Relaxed structures from a DFT study of the intrinsic stacking fault on (111) in a random zinc-blende Ga0.5In0.5As alloy

They can include metastable forms and reference structures, such as a clean host or a free molecule. Learned potentials proposed many of the starting structures, and made any amorphous part.

The alloy (72 As, 36 Ga and 36 In atoms), relaxed in r2SCAN:
144
Lattice="12.4885 -7.2102 0 0 14.4205 0 2.0814 1.2017 20.4187" pbc="T T T"
In 8.333 -2.298 0.316
Ga 10.442 1.221 0.416
Ga 6.182 1.268 0.357
Ga 4.104 4.697 0.439
In 8.314 4.732 0.387
In 2.013 8.382 0.429
In 6.207 8.403 0.443
Ga 0.081 11.969 0.416
In 4.109 12.068 0.405
In 10.524 -6.005 0.47
Ga 2.133 1.198 0.484
Ga 0.06 4.825 0.454
As 6.089 1.285 2.842
As 12.626 -2.454 2.941
As 8.303 -2.329 2.915
As 10.546 1.274 2.892
As 4.035 4.707 2.923
As 12.644 4.708 2.899
As 2.112 1.144 2.971
As 8.32 4.865 2.987
As 2.068 8.356 3.063
As 6.099 8.516 3.053
As 10.549 8.495 3.077
As 4.026 11.948 3.055
Ga 12.618 -4.8 3.78
In 6.173 -1.155 3.837
In 10.478 -1.197 3.801
Ga 4.094 2.393 3.824
In 8.307 2.379 3.775
Ga 12.566 2.399 3.807
Ga 2.1 5.981 3.816
In 6.124 6.008 3.817
In 10.533 5.981 3.83
Ga 2.051 13.213 3.815
Ga 4.045 9.601 3.868
In 8.321 9.67 3.867
As 12.632 -4.837 6.261
As 12.571 2.445 6.303
As 2.169 6.059 6.322
As 4.035 9.575 6.341
As 1.967 13.305 6.309
As 10.35 -1.279 6.426
As 8.225 2.295 6.403
As 4.149 2.392 6.361
As 6.116 5.933 6.426
As 6.33 -1.143 6.468
As 10.506 5.918 6.458
As 8.303 9.728 6.482
Ga 2.093 1.213 7.167
Ga 6.195 1.201 7.21
Ga 4.112 4.781 7.228
Ga 12.548 4.77 7.203
Ga 2.048 8.402 7.187
In 4.112 12.06 7.172
Ga 8.334 -2.373 7.302
In 12.549 -2.422 7.265
In 10.444 1.196 7.272
In 8.29 4.758 7.254
In 6.183 8.399 7.301
In 10.473 8.439 7.258
As 6.233 1.214 9.67
As 1.947 1.258 9.672
As 12.494 4.651 9.681
As 4.115 4.939 9.727
As 1.974 8.341 9.71
As 8.462 -2.451 9.784
As 4.153 12.004 9.779
As 12.512 -2.431 9.911
As 10.523 1.131 9.907
As 8.216 4.881 9.866
As 6.344 8.356 9.929
As 10.416 8.532 9.901
Ga 12.477 -4.795 10.645
In 6.298 -1.219 10.642
Ga 10.465 -1.234 10.633
In 4.122 2.441 10.612
Ga 12.522 2.377 10.642
Ga 2.048 6.024 10.574
In 8.345 2.402 10.675
Ga 6.18 5.994 10.655
In 10.447 6.006 10.655
In 4.127 9.558 10.665
Ga 8.338 9.64 10.669
In 2.036 13.229 10.679
As 2.07 6.012 13.029
As 12.506 -4.97 13.107
As 10.391 -1.181 13.08
As 12.532 2.59 13.14
As 6.195 5.85 13.125
As 8.169 9.659 13.136
As 4.325 2.284 13.248
As 6.176 -1.235 13.271
As 8.379 2.518 13.294
As 10.555 5.959 13.28
As 4.134 9.742 13.285
As 2.127 13.239 13.333
In 10.39 -3.635 13.984
In 12.486 0.102 13.991
In 2.132 3.549 13.964
In 4.144 7.226 14.043
In 8.314 7.153 13.98
Ga 12.556 7.168 14.049
Ga 4.199 -0.039 14.093
In 8.313 0.032 14.135
Ga 6.288 3.561 14.061
Ga 10.45 3.635 14.071
Ga 2.095 10.868 14.08
Ga 6.195 10.859 14.063
As 6.308 3.52 16.541
As 12.502 7.221 16.496
As 10.272 -3.499 16.606
As 4.32 -0.059 16.563
As 12.433 0.205 16.637
As 2.054 3.603 16.57
As 10.322 3.571 16.561
As 8.259 7.048 16.604
As 2.195 10.771 16.554
As 6.26 10.908 16.551
As 3.996 7.245 16.657
As 8.362 0.036 16.77
Ga 8.261 -2.341 17.415
In 12.463 -2.298 17.449
Ga 6.286 1.201 17.446
Ga 8.284 4.72 17.412
In 12.514 4.767 17.423
In 10.354 8.421 17.407
Ga 4.198 12.015 17.363
In 2.165 1.15 17.462
Ga 10.379 1.296 17.495
In 4.187 4.772 17.493
In 6.193 8.418 17.456
Ga 2.022 8.458 17.468
As 4.098 12.021 19.843
As 8.298 -2.389 19.86
As 6.237 1.337 19.936
As 8.198 4.766 19.909
As 14.448 1.13 19.956
As 10.393 1.432 19.977
As 10.457 8.416 20.013
As 12.629 -2.326 20.055
As 2.256 1.11 20.096
As 4.135 4.757 20.121
As 12.629 4.762 20.054
As 6.201 8.235 20.069

The alloy (72 As, 36 Ga and 36 In atoms), relaxed in r2SCAN:
144
Lattice="12.4885 -7.2102 0 0 14.4205 0 -2.0814 1.2017 20.4216" pbc="T T T"
In 4.101 -2.352 0.341
In 10.531 -6.006 0.444
In 8.336 -2.298 0.358
Ga 10.43 1.213 0.385
Ga 6.19 1.268 0.359
In 8.31 4.729 0.358
Ga 0.04 4.809 0.439
Ga 2.106 1.198 0.493
Ga 4.108 4.71 0.451
In 2.005 8.387 0.455
In 6.201 8.398 0.452
Ga 0.071 11.969 0.452
As 6.112 1.285 2.846
As 10.528 1.264 2.849
As 0.106 4.734 2.921
As 4.048 4.724 2.936
As 10.561 -5.926 3.045
As 8.316 -2.324 2.968
As 2.074 1.142 2.983
As 8.317 4.859 2.953
As 0.141 11.924 2.951
As 4.019 11.943 2.973
As 2.065 8.367 3.098
As 6.097 8.507 3.065
In 6.133 -1.173 3.807
In 10.5 -1.17 3.834
Ga 4.081 2.379 3.753
In 8.333 2.395 3.789
Ga 2.058 5.959 3.768
In 10.49 6.004 3.839
Ga 0.027 9.585 3.807
Ga 2.091 13.2 3.815
In 8.339 -4.778 3.852
Ga 0.094 2.416 3.853
In 6.161 6.004 3.863
Ga 4.061 9.641 3.859
As 4.076 2.318 6.243
As 1.972 5.935 6.249
As 2.161 -1.152 6.31
As -0.134 9.574 6.295
As 4.136 9.73 6.33
As 6.173 -1.262 6.43
As 0.006 2.412 6.381
As 8.425 2.431 6.43
As 8.453 -4.848 6.458
As 10.502 -1.131 6.472
As 6.327 5.923 6.482
As 10.314 6.093 6.468
Ga 2.07 1.197 7.118
Ga 4.145 -2.38 7.226
Ga 0.005 4.801 7.221
In 4.099 4.753 7.207
In 2.034 8.391 7.206
In -0.002 12.04 7.18
Ga 10.451 -5.988 7.25
In 8.361 -2.398 7.326
In 6.243 1.213 7.273
Ga 10.404 1.209 7.271
Ga 8.373 4.772 7.257
In 6.246 8.436 7.292
As 2.098 1.193 9.599
As 10.298 -5.939 9.735
As 4.291 -2.468 9.728
As 8.319 4.664 9.725
As -0.017 4.946 9.722
As 10.319 1.15 9.771
As 4.038 4.863 9.828
As 0.019 11.996 9.785
As 6.347 1.135 9.906
As 2.193 8.342 9.857
As 6.233 8.534 9.927
As 8.343 -2.413 9.958
In 2.158 -1.219 10.631
Ga 6.277 -1.233 10.626
Ga 10.393 -1.184 10.585
In 0.012 2.442 10.6
Ga 2.031 5.999 10.649
Ga 8.309 -4.788 10.658
In 4.17 2.395 10.672
Ga 8.348 2.382 10.658
In 6.252 6.003 10.661
In 10.382 6.012 10.684
In 0.007 9.553 10.678
Ga 4.153 9.641 10.657
As 10.406 -1.206 13.038
As 6.211 -1.179 13.076
As 2.04 5.858 13.119
As 8.339 9.448 13.115
As 3.99 9.662 13.126
As 0.178 2.283 13.239
As 8.361 2.585 13.15
As 4.211 2.521 13.293
As 6.38 5.956 13.285
As 10.458 6.022 13.337
As -0.016 9.739 13.295
As 2.02 13.189 13.263
In 10.466 -3.672 13.962
In 8.321 0.09 13.982
In 4.15 7.162 13.99
Ga 8.391 7.16 14.042
In 6.217 10.784 13.972
In 4.145 0.038 14.145
Ga 2.128 3.569 14.061
Ga 6.283 3.633 14.079
Ga 10.422 3.651 14.076
In -0.012 7.224 14.051
Ga 2.035 10.867 14.075
Ga 0.044 14.381 14.089
As 2.148 3.526 16.54
As 10.524 3.552 16.549
As 8.34 7.217 16.49
As 10.389 -3.612 16.572
As 6.109 -3.502 16.592
As 0.166 -0.061 16.56
As 8.276 0.202 16.63
As 6.161 3.569 16.568
As 4.098 7.053 16.612
As 2.102 10.915 16.564
As -0.158 7.241 16.664
As 4.197 0.037 16.777
Ga 4.11 -2.342 17.424
In 8.298 -2.302 17.433
Ga 4.122 4.721 17.413
In 8.359 4.765 17.42
In 6.196 8.423 17.407
Ga 0.027 12.013 17.365
Ga 2.122 1.211 17.452
Ga 10.354 1.242 17.47
Ga 6.217 1.287 17.491
In 0.029 4.77 17.506
In 2.031 8.424 17.465
In 10.494 8.351 17.452
As -0.089 12.017 19.845
As 4.147 -2.393 19.869
As 2.064 1.354 19.943
As 4.026 4.765 19.908
As 8.447 -2.328 20.038
As 10.287 1.125 19.959
As 6.222 1.419 19.969
As 6.289 8.42 20.013
As -0.029 4.76 20.135
As 8.467 4.761 20.051
As 2.027 8.243 20.077
As -1.911 15.517 20.086

The alloy (72 As, 36 Ga and 36 In atoms), relaxed in r2SCAN:
144
Lattice="12.4885 -7.2102 0 0 14.4205 0 0 -2.4034 20.4194" pbc="T T T"
In 4.095 -2.358 0.376
In 8.337 -2.303 0.362
Ga 10.438 1.217 0.393
Ga 6.191 1.264 0.36
Ga 4.107 4.705 0.448
In 8.306 4.724 0.389
Ga 0.051 4.813 0.428
In 6.202 8.399 0.405
Ga 0.083 11.966 0.418
In 10.527 -6.002 0.468
Ga 2.111 1.185 0.486
In 2.009 8.386 0.483
As 6.106 1.288 2.844
As 10.541 1.277 2.86
As 0.12 4.743 2.904
As 4.042 4.725 2.933
As 0.16 11.926 2.904
As 4.006 -2.477 3.017
As 8.316 -2.33 2.972
As 2.078 1.128 2.977
As 8.307 4.863 2.991
As 6.098 8.519 3.006
As 10.555 -5.915 3.075
As 2.068 8.375 3.134
Ga 4.071 2.381 3.744
In 6.135 -1.169 3.806
In 10.51 -1.173 3.806
Ga 0.118 2.427 3.822
In 8.33 2.382 3.797
Ga 2.062 5.957 3.794
In 6.136 6.041 3.842
In 10.527 5.987 3.797
Ga 0.032 9.626 3.821
In 8.31 -4.785 3.868
Ga 2.061 -1.223 3.858
Ga 4.094 9.627 3.884
As 4.056 2.335 6.229
As 0.104 2.479 6.328
As 12.378 2.497 6.318
As 1.973 5.953 6.287
As 6.14 -1.276 6.426
As 2.054 -1.205 6.381
As 10.521 -1.158 6.438
As 8.414 2.3 6.433
As 10.54 5.952 6.415
As 4.246 9.671 6.364
As 8.261 -4.879 6.479
As 6.216 6.114 6.459
In 2.046 8.441 7.126
Ga 4.111 -2.41 7.178
Ga 2.069 1.203 7.174
In 6.181 1.19 7.242
Ga 10.468 1.186 7.23
Ga 0.011 4.8 7.229
Ga 0.027 12.014 7.229
In 10.481 -6.012 7.283
In 8.352 -2.396 7.301
In 4.106 4.764 7.251
In 8.353 4.804 7.289
Ga 6.229 8.437 7.285
As 4.156 -2.414 9.644
As 12.4 -2.472 9.738
As 10.407 1.068 9.704
As 2.058 1.343 9.692
As 12.374 4.856 9.717
As 2.078 8.389 9.744
As 6.37 8.357 9.772
As 10.439 -6.027 9.926
As 8.438 -2.472 9.929
As 6.121 1.283 9.855
As 4.264 4.734 9.89
As 8.324 4.922 9.924
Ga 8.378 -4.843 10.634
Ga 12.476 -4.796 10.575
In 2.067 -1.154 10.602
Ga 10.442 -1.221 10.642
Ga 10.398 6.022 10.645
In 4.21 9.584 10.639
In 6.251 -1.202 10.661
Ga 4.097 2.391 10.662
In 8.349 2.4 10.675
In 12.462 2.401 10.691
In 2.068 5.953 10.664
Ga 6.242 6.03 10.661
As 12.487 -4.811 13.029
As 8.306 -4.791 13.082
As 10.451 -1.017 13.14
As 4.113 2.246 13.129
As 10.424 5.844 13.107
As 6.077 6.051 13.129
As 2.251 -1.318 13.242
As 6.293 -1.083 13.285
As 8.466 2.349 13.294
As 2.06 6.139 13.284
As 0.052 9.627 13.34
As 4.093 9.579 13.268
In 10.409 -3.509 13.982
In 0.054 -0.062 13.965
In 2.063 3.624 14.045
In 6.229 3.551 13.99
Ga 10.475 3.559 14.041
In 8.302 7.173 13.978
In 6.23 -3.569 14.128
Ga 4.208 -0.042 14.064
Ga 8.367 0.023 14.076
Ga 0.015 7.258 14.081
Ga 4.115 7.256 14.07
Ga 2.123 10.779 14.093
As 4.229 -0.08 16.543
As 10.422 3.617 16.488
As 12.465 -7.206 16.572
As 10.359 -3.395 16.633
As 8.241 -0.035 16.567
As 6.176 3.451 16.614
As 0.114 7.165 16.553
As 4.183 7.31 16.557
As 8.188 7.315 16.599
As 2.243 10.76 16.564
As 1.917 3.64 16.658
As 6.279 -3.563 16.764
In 10.375 -5.901 17.437
Ga 6.204 1.118 17.414
In 10.434 1.166 17.422
In 8.279 4.816 17.408
Ga 2.114 8.408 17.361
Ga 6.187 8.483 17.417
Ga 4.205 -2.398 17.452
Ga 12.436 -2.355 17.474
Ga 8.299 -2.315 17.494
In 2.111 1.168 17.5
In 4.104 4.819 17.46
In 0.083 11.967 17.451
As 2.005 8.4 19.84
As 4.151 -2.265 19.944
As 6.111 1.156 19.911
As 6.223 8.434 19.863
As 10.534 -5.934 20.042
As 12.375 -2.475 19.962
As 8.309 -2.19 19.975
As 8.381 4.804 20.014
As 2.057 1.145 20.129
As 10.545 1.157 20.053
As 4.1 4.633 20.071
As 0.164 11.916 20.083

The alloy (72 As, 36 Ga and 36 In atoms), relaxed in r2SCAN:
144
Lattice="12.4885 -7.2102 0 0 14.4205 0 -2.0814 1.2017 20.4202" pbc="T T T"
In 8.333 -2.294 0.347
In 4.106 -2.351 0.372
Ga 10.447 1.215 0.374
Ga 6.187 1.264 0.373
In 8.319 4.736 0.365
Ga 0.054 4.808 0.443
In 6.213 8.397 0.402
Ga 0.084 11.955 0.442
In 10.522 -6.01 0.495
Ga 2.119 1.196 0.476
Ga 4.101 4.699 0.458
In 2.012 8.381 0.486
As 10.551 1.27 2.836
As 6.1 1.277 2.864
As 0.126 4.734 2.925
As 4.031 4.712 2.947
As 0.159 11.905 2.936
As 8.305 -2.312 2.954
As 2.089 1.143 2.959
As 8.32 4.872 2.962
As 6.11 8.509 3.004
As 4.022 11.95 3.009
As 10.536 -5.934 3.108
As 2.078 8.366 3.137
In 8.34 2.387 3.734
In 6.14 -1.174 3.847
In 10.503 -1.174 3.787
Ga 0.113 2.401 3.819
Ga 4.077 2.375 3.788
Ga 2.067 5.964 3.814
In 6.137 6.018 3.814
In 10.527 5.965 3.838
Ga 0.041 9.584 3.839
Ga 2.075 13.217 3.805
In 8.301 -4.752 3.859
Ga 4.103 9.629 3.852
As 2.087 -1.107 6.287
As 0.095 2.337 6.312
As 4.075 2.331 6.287
As 8.451 2.442 6.348
As 1.98 5.917 6.299
As -0.079 9.519 6.334
As 4.251 9.671 6.309
As 10.494 -1.154 6.403
As 6.224 6.008 6.413
As 8.218 -4.695 6.461
As 6.142 -1.219 6.477
As 10.563 5.926 6.463
Ga 2.077 3.571 7.14
In 2.065 10.829 7.142
Ga 0.071 -0.001 7.151
Ga 4.116 0.004 7.182
In 6.242 3.535 7.196
Ga 10.452 3.562 7.233
Ga 0.014 7.168 7.206
In 8.383 7.223 7.243
Ga 6.187 -3.568 7.301
In 10.458 -3.614 7.269
In 8.329 0.017 7.311
In 4.077 7.222 7.259
As 0.041 0.011 9.624
As 2.123 3.715 9.629
As 4.275 -0.04 9.671
As 10.325 3.528 9.716
As -0.03 7.065 9.718
As 6.384 3.554 9.814
As 2.158 10.74 9.765
As 6.202 10.812 9.814
As 10.291 -3.552 9.902
As 8.331 0.011 9.941
As 4.032 7.27 9.902
As 8.331 7.356 9.853
Ga 8.261 -4.756 10.647
In 2.13 -1.216 10.629
Ga 6.259 -1.216 10.576
Ga 10.38 -1.2 10.611
In 0.037 2.437 10.632
In 4.191 2.412 10.632
Ga 2.024 5.986 10.595
In -0.004 9.548 10.633
Ga 8.354 2.396 10.687
In 6.237 6.023 10.683
In 10.434 6.003 10.668
Ga 4.14 9.63 10.657
As 6.204 -1.158 13.046
As 10.385 -1.207 13.07
As 2.034 5.84 13.089
As 8.294 9.474 13.117
As 3.987 9.653 13.137
As 8.358 2.6 13.181
As 0.174 2.275 13.273
As 4.209 2.536 13.267
As 6.366 5.969 13.309
As 10.473 6.022 13.332
As -0.021 9.737 13.265
As 2.001 13.182 13.267
In 10.446 -3.679 13.967
In 8.305 0.101 14.003
In -0.01 7.221 14.031
In 4.126 7.156 14.004
Ga 8.391 7.172 14.019
In 6.19 10.816 13.988
In 4.133 0.049 14.117
Ga 2.125 3.567 14.065
Ga 6.271 3.644 14.087
Ga 10.429 3.653 14.084
Ga 2.027 10.858 14.067
Ga 0.041 14.376 14.118
As 2.151 3.529 16.543
As 8.348 7.221 16.471
As 10.378 -3.616 16.579
As 6.102 -3.488 16.604
As 0.159 -0.061 16.585
As 6.153 3.574 16.574
As 10.528 3.556 16.555
As 4.087 7.053 16.626
As -0.159 7.244 16.645
As 2.096 10.911 16.558
As 8.269 0.202 16.651
As 4.194 0.045 16.754
Ga 4.098 -2.329 17.415
Ga 2.125 1.21 17.45
Ga 4.119 4.723 17.431
In 8.357 4.772 17.409
In 6.202 8.423 17.383
Ga 0.034 12.009 17.376
In 8.297 -2.304 17.456
Ga 10.359 1.242 17.467
Ga 6.21 1.293 17.496
In 0.024 4.773 17.49
In 2.019 8.424 17.473
In 10.484 8.353 17.475
As 4.143 -2.382 19.857
As 2.074 1.344 19.939
As 4.032 4.763 19.927
As -0.07 12.004 19.856
As 10.303 1.122 19.957
As 6.226 1.424 19.974
As 8.473 4.763 20.041
As 6.308 8.417 19.989
As 8.454 -2.336 20.063
As -0.026 4.755 20.119
As 2.024 8.235 20.084
As -1.917 15.516 20.11

The alloy (72 As, 36 Ga and 36 In atoms), relaxed in r2SCAN:
144
Lattice="12.4885 -7.2102 0 0 14.4205 0 0 -2.4034 20.4214" pbc="T T T"
In 4.102 -2.347 0.372
In 8.325 -2.294 0.352
Ga 10.438 1.224 0.382
Ga 6.191 1.27 0.376
In 8.325 4.734 0.352
Ga 0.059 4.807 0.437
In 6.209 8.404 0.406
Ga 0.083 11.961 0.442
In 10.522 -6.004 0.48
Ga 2.12 1.198 0.477
Ga 4.098 4.704 0.454
In 2.011 8.379 0.493
As 10.534 1.276 2.845
As 6.108 1.282 2.87
As 0.136 4.721 2.917
As 4.033 4.715 2.943
As 8.342 4.861 2.947
As 0.155 11.907 2.935
As 4.011 -2.469 3.011
As 8.293 -2.327 2.96
As 2.094 1.143 2.96
As 6.109 8.51 3.009
As 10.546 -5.932 3.09
As 2.075 8.353 3.146
In 10.506 -1.187 3.742
Ga 2.062 -1.198 3.818
In 6.129 -1.17 3.843
Ga 0.118 2.393 3.821
Ga 4.082 2.384 3.781
In 8.331 2.4 3.787
Ga 2.064 5.949 3.836
In 6.161 6.007 3.776
In 10.529 5.979 3.837
Ga 0.036 9.583 3.826
In 8.314 -4.772 3.866
Ga 4.094 9.63 3.853
As 10.508 -1.162 6.349
As 2.056 -1.087 6.309
As 0.087 2.329 6.316
As 12.4 2.323 6.311
As 4.071 2.351 6.276
As 1.972 5.894 6.333
As 4.242 9.682 6.305
As 8.426 2.479 6.415
As 6.26 5.991 6.369
As 8.246 -4.717 6.471
As 6.121 -1.202 6.471
As 10.548 5.957 6.461
In 2.048 10.84 7.137
Ga 6.213 -3.567 7.241
Ga 0.037 0.013 7.217
Ga 4.091 0.038 7.166
In 8.35 -0.001 7.242
Ga 12.485 -0.022 7.176
Ga 2.064 3.526 7.187
Ga 10.47 3.604 7.227
In 4.116 7.202 7.176
In 10.475 -3.596 7.274
In 6.193 3.561 7.276
In 8.365 7.208 7.316
As 4.175 0.12 9.65
As 12.368 -7.141 9.725
As 6.362 -3.661 9.716
As 12.413 -0.058 9.676
As 2.044 3.459 9.704
As 10.414 3.738 9.698
As 8.471 -0.047 9.849
As 4.242 7.131 9.793
As 2.1 10.817 9.756
As 10.428 -3.591 9.915
As 6.116 3.642 9.918
As 8.301 7.201 9.956
Ga 8.365 -4.809 10.616
Ga 12.462 -4.822 10.574
In 6.26 -1.189 10.625
In 2.072 -1.137 10.628
Ga 4.094 2.382 10.61
In 2.065 5.945 10.62
Ga 10.389 6.033 10.592
Ga 10.459 -1.207 10.671
In 8.346 2.433 10.675
In 12.466 2.392 10.681
Ga 6.216 6.002 10.687
In 4.215 9.586 10.674
As 12.468 -4.837 13.04
As 8.298 -4.755 13.077
As 4.115 2.241 13.1
As 10.413 5.842 13.075
As 10.451 -1.013 13.171
As 6.068 6.039 13.161
As 2.25 -1.321 13.269
As 6.289 -1.064 13.262
As 8.463 2.372 13.303
As 2.056 6.127 13.258
As 0.054 9.615 13.341
As 4.092 9.57 13.301
In 10.41 -3.508 14.005
In 0.04 -0.081 13.981
In 6.215 3.542 14.011
In 2.058 3.609 14.023
Ga 10.481 3.565 14.036
In 8.301 7.193 13.957
In 6.222 -3.547 14.131
Ga 4.205 -0.036 14.064
Ga 8.361 0.039 14.071
Ga 0.023 7.248 14.088
Ga 4.104 7.241 14.083
Ga 2.117 10.772 14.106
As 4.234 -0.08 16.541
As 10.428 3.62 16.482
As 12.454 -7.22 16.587
As 8.237 -0.032 16.564
As 6.171 3.443 16.631
As 1.917 3.636 16.641
As 0.125 7.157 16.557
As 4.174 7.3 16.568
As 8.19 7.322 16.583
As 2.239 10.755 16.58
As 10.358 -3.401 16.652
As 6.279 -3.559 16.764
Ga 6.203 1.113 17.43
In 10.44 1.164 17.403
In 8.279 4.823 17.389
Ga 2.114 8.405 17.381
Ga 6.185 8.481 17.405
In 10.371 -5.906 17.457
Ga 4.205 -2.396 17.453
Ga 12.441 -2.362 17.479
Ga 8.296 -2.31 17.495
In 2.108 1.166 17.484
In 4.098 4.811 17.472
In 0.081 11.958 17.477
As 4.156 -2.255 19.943
As 6.112 1.161 19.927
As 2.008 8.401 19.861
As 6.22 8.436 19.851
As 12.379 -2.478 19.969
As 8.306 -2.178 19.976
As 10.558 1.16 20.033
As 8.383 4.817 19.995
As 10.531 -5.931 20.064
As 2.057 1.15 20.112
As 4.103 4.633 20.084
As 0.166 11.916 20.109

The alloy (72 As, 36 Ga and 36 In atoms), relaxed in r2SCAN:
144
Lattice="12.4885 -7.2102 0 0 14.4205 0 2.0814 1.2017 20.4196" pbc="T T T"
In 8.332 -2.292 0.362
Ga 10.437 1.215 0.38
Ga 6.186 1.27 0.38
In 8.321 4.732 0.363
Ga 0.054 4.809 0.437
In 6.202 8.406 0.399
Ga 0.078 11.959 0.444
In 4.1 12.063 0.369
In 10.524 -6.012 0.488
Ga 2.119 1.194 0.473
Ga 4.095 4.701 0.456
In 2.015 8.375 0.483
As 10.544 1.27 2.842
As 12.624 -2.476 2.918
As 6.107 1.292 2.874
As 4.033 4.719 2.946
As 12.642 4.7 2.936
As 8.314 -2.312 2.971
As 2.096 1.144 2.957
As 8.339 4.871 2.959
As 6.108 8.529 3.002
As 4.019 11.948 3.009
As 2.085 8.357 3.132
As 10.553 8.484 3.096
Ga 12.611 -4.805 3.809
In 6.136 -1.166 3.831
In 10.52 -1.177 3.791
Ga 4.075 2.387 3.794
In 8.343 2.398 3.772
Ga 12.537 2.371 3.809
Ga 2.066 5.959 3.832
In 6.153 6.029 3.77
Ga 2.068 13.217 3.804
In 10.529 5.976 3.864
Ga 4.09 9.63 3.868
In 8.322 9.655 3.851
As 12.578 -4.865 6.298
As 12.42 2.313 6.289
As 4.054 2.35 6.296
As 1.972 5.915 6.328
As 4.227 9.671 6.329
As 2.064 13.317 6.287
As 10.524 -1.157 6.408
As 8.45 2.465 6.395
As 6.244 6.019 6.36
As 6.129 -1.207 6.457
As 10.554 5.95 6.495
As 8.248 9.705 6.453
Ga 4.091 0.014 7.151
Ga 12.51 0 7.226
Ga 2.043 3.565 7.193
In 6.217 3.57 7.193
Ga 10.503 3.571 7.217
In 4.103 7.194 7.239
Ga 12.556 7.24 7.174
In 2.035 10.84 7.17
Ga 6.212 10.847 7.215
In 10.471 -3.614 7.289
In 8.341 0 7.265
In 8.356 7.218 7.313
As 4.165 0.007 9.625
As 10.557 3.551 9.69
As 1.949 3.66 9.711
As 12.496 7.37 9.656
As 6.312 10.725 9.683
As 12.505 0.016 9.754
As 6.264 3.7 9.811
As 1.984 10.761 9.804
As 10.394 -3.613 9.933
As 8.456 -0.067 9.876
As 4.113 7.064 9.875
As 8.207 7.251 9.948
Ga 12.466 -4.783 10.595
In 6.249 -1.253 10.632
Ga 10.492 -1.212 10.614
In 4.124 2.431 10.639
Ga 12.495 2.376 10.641
Ga 2.008 5.987 10.568
In 10.45 6.016 10.623
In 8.397 2.431 10.667
Ga 6.191 5.987 10.681
In 4.162 9.575 10.661
Ga 8.293 9.626 10.657
In 2.058 13.252 10.668
As 2.027 5.973 13.037
As 12.487 -4.979 13.074
As 10.412 -1.16 13.075
As 8.138 9.662 13.138
As 12.506 2.576 13.151
As 6.206 5.854 13.153
As 6.15 -1.247 13.272
As 4.318 2.274 13.279
As 8.392 2.547 13.292
As 10.553 5.959 13.265
As 4.147 9.744 13.286
As 2.136 13.237 13.329
In 10.379 -3.628 13.954
In 12.487 0.1 14.037
In 2.107 3.522 13.984
In 4.119 7.212 14.011
In 8.322 7.162 14
Ga 12.555 7.164 14.026
Ga 4.194 -0.045 14.122
In 8.305 0.041 14.091
Ga 6.287 3.561 14.066
Ga 10.451 3.646 14.096
Ga 2.089 10.86 14.058
Ga 6.189 10.861 14.099
As 6.313 3.52 16.545
As 12.505 7.223 16.475
As 2.197 10.765 16.538
As 10.27 -3.495 16.581
As 4.321 -0.064 16.588
As 2.046 3.596 16.589
As 10.325 3.58 16.58
As 8.266 7.052 16.622
As 3.99 7.241 16.632
As 6.261 10.91 16.578
As 8.359 0.042 16.737
As 12.437 0.206 16.673
Ga 8.272 -2.328 17.408
Ga 8.283 4.722 17.427
In 12.526 4.774 17.414
In 10.366 8.429 17.398
Ga 4.189 12.005 17.375
In 12.449 -2.305 17.461
In 2.158 1.14 17.471
Ga 6.292 1.203 17.452
Ga 10.367 1.294 17.494
In 4.188 4.773 17.485
In 6.181 8.41 17.453
Ga 2.035 8.459 17.477
As 8.308 -2.376 19.852
As 6.238 1.341 19.943
As 8.19 4.765 19.926
As 4.082 12.001 19.856
As 14.46 1.126 19.964
As 10.381 1.424 19.975
As 12.635 4.761 20.043
As 10.462 8.419 20.002
As 12.61 -2.334 20.067
As 2.246 1.095 20.104
As 4.134 4.753 20.113
As 6.185 8.231 20.068
